Relaxed point defects in Hf7TiO16 (P-1)

Each is one defect in a periodic cell, named by the atoms that it adds and removes. Nearby atoms may have rearranged, and its site needn't be the most stable one. Unless it was free, the lattice is the bulk crystal's, which may come from another functional.

Er in place of one Ti atom (ErHf28O64Ti3, charge +1), loosely relaxed in r2SCAN:
96
Lattice="5.0514 -3.9134 -7.8987 -6.2215 -8.1871 0.0004 -5.5489 4.2761 -7.8934" pbc="T T T"
O -5.457 -6.676 -14.942
O -2.397 -2.563 -14.934
O -5.436 -3.931 -13.919
O -2.353 0.186 -13.949
Hf -6.508 -7.743 -13.591
Hf -3.369 -3.659 -13.577
O -1.421 -4.354 -13.016
O -4.548 -8.402 -12.946
Hf -3.177 -0.557 -12.152
Hf -6.166 -4.693 -12.1
O -4.068 -5.04 -11.957
O -0.94 -0.997 -12.024
O -5.945 -6.749 -11.779
O -2.839 -2.641 -11.781
Hf -3.776 -7.111 -11.594
Hf -0.691 -3.058 -11.594
O -2.668 -8.796 -10.995
O -4.849 -0.539 -10.972
O 0.392 -4.771 -10.928
O -2.322 0.709 -10.866
O -5.443 -3.26 -10.836
Hf -0.467 -0.009 -10.253
O -7.131 -5.042 -10.113
Hf -3.565 -3.974 -10.128
O -2.585 -6.02 -9.979
O -7.969 -1.984 -10.03
O 0.451 -1.966 -10.017
O -4.634 -7.85 -9.779
O -1.529 -3.707 -9.746
Hf -3.701 -9.872 -9.574
Er -9.151 -5.865 -9.591
Ti -0.554 -5.785 -9.637
Hf -5.887 -1.667 -9.617
O -6.898 -6.267 -9.272
O -1.766 -10.522 -9.032
O 1.248 -6.398 -8.994
O -3.934 -2.289 -9.038
O -4.576 -5.014 -8.741
O -1.469 -0.87 -8.722
Hf -3.49 -6.778 -8.187
Hf -8.797 -2.703 -8.174
Hf -0.398 -2.688 -8.173
Hf -5.772 1.407 -8.154
O -1.331 -7.172 -7.979
O -6.583 -2.987 -7.981
O 1.767 -3.031 -7.973
O -3.549 0.998 -7.968
O -3.226 -8.857 -7.769
O -0.165 -4.771 -7.798
O -5.436 -0.655 -7.786
O -8.465 -4.746 -7.72
Hf -1.072 -9.25 -7.606
Hf 2.025 -5.087 -7.608
Hf -6.292 -5.028 -7.602
Hf -3.256 -1.041 -7.611
O -5.281 -6.872 -7.137
O -2.092 -2.741 -7.022
O -8.029 -1.409 -6.797
O 0.408 -1.407 -6.763
O -4.948 2.713 -6.832
O -2.826 -5.573 -6.681
Hf -0.872 -6.184 -6.168
Ti -6.194 -2.001 -6.182
Hf -3.018 2.065 -6.185
O -5.191 -4.085 -6.069
Ti 2.192 -2.014 -6.123
O -2.076 0.018 -6.036
O -1.932 -9.992 -5.762
O -7.163 -5.867 -5.808
O 1.185 -5.892 -5.799
O -4.142 -1.796 -5.822
Hf -6.237 -7.919 -5.688
Hf -3.137 -3.805 -5.675
O -4.265 -8.628 -5.011
O -1.229 -4.514 -5.037
O -7.134 -3.063 -4.897
O 1.252 -3.064 -4.876
O -4.062 0.946 -4.818
O -1.887 -7.355 -4.69
Hf -6.067 -4.773 -4.239
Hf -2.942 -0.73 -4.225
O -0.76 -1.099 -4.097
O -3.913 -5.131 -4.035
O -5.756 -6.868 -3.89
O -2.658 -2.793 -3.849
Hf -3.634 -7.117 -3.71
Hf -0.478 -3.175 -3.693
O -5.342 -3.455 -2.799
O -2.199 0.558 -2.842
Hf -0.291 -0.104 -2.256
Hf -3.411 -4.127 -2.191
O 0.515 -2.12 -2.101
O -4.338 -8.023 -1.999
O -1.348 -3.948 -1.866
O -4.392 -5.259 -0.86
O -1.35 -1.123 -0.857

Er in place of one Ti atom (ErHf56O128Ti7, charge -1), relaxed in r2SCAN:
192
Lattice="10.6003 -8.1895 -0.0053 11.2729 4.2737 -7.8992 1.1701 12.1004 7.8983" pbc="T T T"
O 17.229 -1.418 -6.793
O 11.875 2.701 -6.795
Hf 13.799 2.048 -6.22
Ti 19.031 -2.04 -6.143
O 9.441 4.074 -6.054
O 14.747 0.005 -6.046
O 21.084 -1.814 -5.819
O 15.869 2.313 -5.821
Hf 16.829 0.253 -5.69
Hf 11.492 4.363 -5.65
O 18.761 -0.454 -5.088
O 13.469 3.724 -5.079
O 18.104 -3.075 -4.87
O 21.175 1.004 -4.867
O 15.93 5.115 -4.877
O 12.772 0.952 -4.821
Hf 13.895 -0.734 -4.229
Hf 8.62 3.345 -4.246
Hf 17.022 3.368 -4.24
Hf 11.696 7.472 -4.223
O 16.076 -1.113 -4.096
O 10.829 2.929 -4.099
O 13.928 7.066 -4.064
O 19.182 3.007 -4.036
O 8.911 1.258 -3.879
O 17.32 1.275 -3.891
O 14.183 -2.799 -3.836
O 12.016 5.389 -3.848
Hf 16.371 -3.187 -3.683
Hf 11.082 0.885 -3.685
Hf 19.513 0.893 -3.688
Hf 14.206 5.002 -3.695
O 6.905 3.301 -3.102
O 15.336 3.295 -3.111
O 10.065 7.479 -3.103
O 12.18 -0.852 -3.033
O 9.407 4.568 -2.904
O 12.492 8.769 -2.871
O 11.508 -3.472 -2.817
O 6.23 0.543 -2.841
O 14.628 0.55 -2.842
O 17.734 4.705 -2.813
Hf 13.438 -4.177 -2.216
Hf 8.189 -0.1 -2.245
Hf 16.566 -0.097 -2.249
Hf 11.273 4.001 -2.224
Hf 19.673 4.012 -2.218
Hf 14.411 8.09 -2.241
O 9.193 -2.106 -2.101
O 3.806 1.94 -2.093
O 12.229 1.959 -2.09
O 6.797 6.057 -2.099
O 15.429 6.076 -2.099
O 10.038 10.165 -2.087
O 15.501 -3.949 -1.866
O 10.237 0.191 -1.86
O 18.607 0.238 -1.856
O 13.382 4.262 -1.88
O 21.76 4.274 -1.877
O 16.458 8.383 -1.853
Ti 11.247 -1.884 -1.757
Ti 17.464 6.294 -1.755
Hf 5.875 2.221 -1.698
Hf 14.296 2.234 -1.69
Er 8.965 6.295 -1.7
Hf 12.111 10.409 -1.692
O 13.047 -2.501 -1.112
O 7.81 1.572 -1.123
O 16.219 1.582 -1.126
O 11.007 5.628 -1.061
O 19.279 5.69 -1.125
O 14.051 9.772 -1.13
O 12.435 -5.254 -0.852
O 7.135 -1.179 -0.907
O 15.514 -1.134 -0.852
O 13.388 7.028 -0.88
O 21.771 7.007 -0.899
O 10.245 2.936 -0.836
O 18.668 2.958 -0.829
O 16.48 11.13 -0.848
Hf 8.302 -2.86 -0.29
Hf 2.954 1.198 -0.268
Hf 11.364 1.218 -0.276
Hf 6.046 5.316 -0.258
Hf 14.524 5.325 -0.285
Hf 9.186 9.395 -0.266
Hf 17.594 9.389 -0.276
Hf 12.333 13.509 -0.287
O 10.456 -3.25 -0.126
O 5.155 0.858 -0.068
O 13.566 0.878 -0.062
O 16.679 4.929 -0.112
O 19.796 9.048 -0.071
O 11.418 9.061 -0.085
O 14.494 13.119 -0.122
O 8.203 4.901 -0.027
O 8.552 -4.933 0.103
O 3.245 -0.874 0.059
O 11.652 -0.856 0.054
O 6.328 3.229 0.108
O 14.771 3.252 0.115
O 17.875 7.317 0.058
O 12.587 11.44 0.11
O 9.514 7.38 0.223
Hf 10.705 -5.328 0.285
Hf 5.451 -1.207 0.266
Hf 13.838 -1.19 0.279
Hf 8.51 2.849 0.293
Hf 16.931 2.857 0.283
Hf 11.685 6.963 0.285
Hf 20.08 6.975 0.264
Hf 14.746 11.05 0.277
O 6.577 -2.943 0.844
O 10.602 13.423 0.842
O 1.265 1.169 0.892
O 9.68 1.175 0.898
O 4.343 5.242 0.854
O 12.843 5.261 0.906
O 7.491 9.363 0.904
O 15.907 9.362 0.893
O 9.004 -1.553 1.093
O 3.755 2.493 1.119
O 12.172 2.507 1.113
O 6.807 6.621 1.119
O 15.237 6.62 1.109
O 9.991 10.675 1.113
Hf 10.938 -2.212 1.666
Ti 5.57 1.886 1.74
Ti 13.981 1.887 1.75
Hf 8.749 5.965 1.721
Hf 17.153 5.955 1.685
Ti 11.804 10.057 1.736
O 6.586 -0.195 1.841
O 1.288 3.92 1.846
O 9.694 3.908 1.884
O 4.388 7.998 1.86
O 12.808 8.005 1.862
O 7.5 12.091 1.875
O 12.993 -1.952 2.101
O 7.622 2.105 2.095
O 16.032 2.103 2.091
O 10.831 6.196 2.125
O 19.217 6.201 2.06
O 13.854 10.294 2.086
Hf 8.63 0.097 2.24
Hf 3.351 4.159 2.23
Hf 11.783 4.17 2.226
Hf 6.436 8.284 2.243
Hf 14.86 8.28 2.236
Hf 9.588 12.345 2.206
O 10.59 -0.54 2.827
O 5.307 3.476 2.803
O 13.714 3.457 2.827
O 16.803 7.623 2.83
O 11.53 11.647 2.802
O 8.375 7.621 2.878
O 13.054 0.841 3.021
O 10.863 9.018 3.017
O 7.71 4.879 3.113
O 16.116 4.872 3.087
Hf 8.841 3.181 3.69
Hf 3.552 7.29 3.671
Hf 11.966 7.283 3.667
Hf 6.648 11.366 3.687
O 11.048 2.794 3.839
O 8.858 10.977 3.829
O 5.713 6.911 3.873
O 14.125 6.906 3.868
O 3.87 5.193 4.022
O 12.281 5.183 4.045
O 9.132 1.122 4.063
O 6.94 9.312 4.068
Hf 11.337 0.73 4.208
Hf 6.018 4.807 4.232
Hf 14.433 4.803 4.235
Hf 9.152 8.917 4.214
O 1.87 7.235 4.809
O 10.281 7.219 4.808
O 7.113 3.064 4.869
O 4.931 11.255 4.876
O 9.588 4.459 5.065
O 4.275 8.629 5.086
Hf 11.549 3.811 5.66
Hf 6.215 7.931 5.679
O 7.178 5.873 5.806
O 1.954 9.992 5.805
O 8.298 8.186 6.027
O 13.594 4.093 6.05
Hf 9.246 6.138 6.212
Ti 4.003 10.211 6.15
O 11.175 5.485 6.776
O 5.817 9.597 6.784
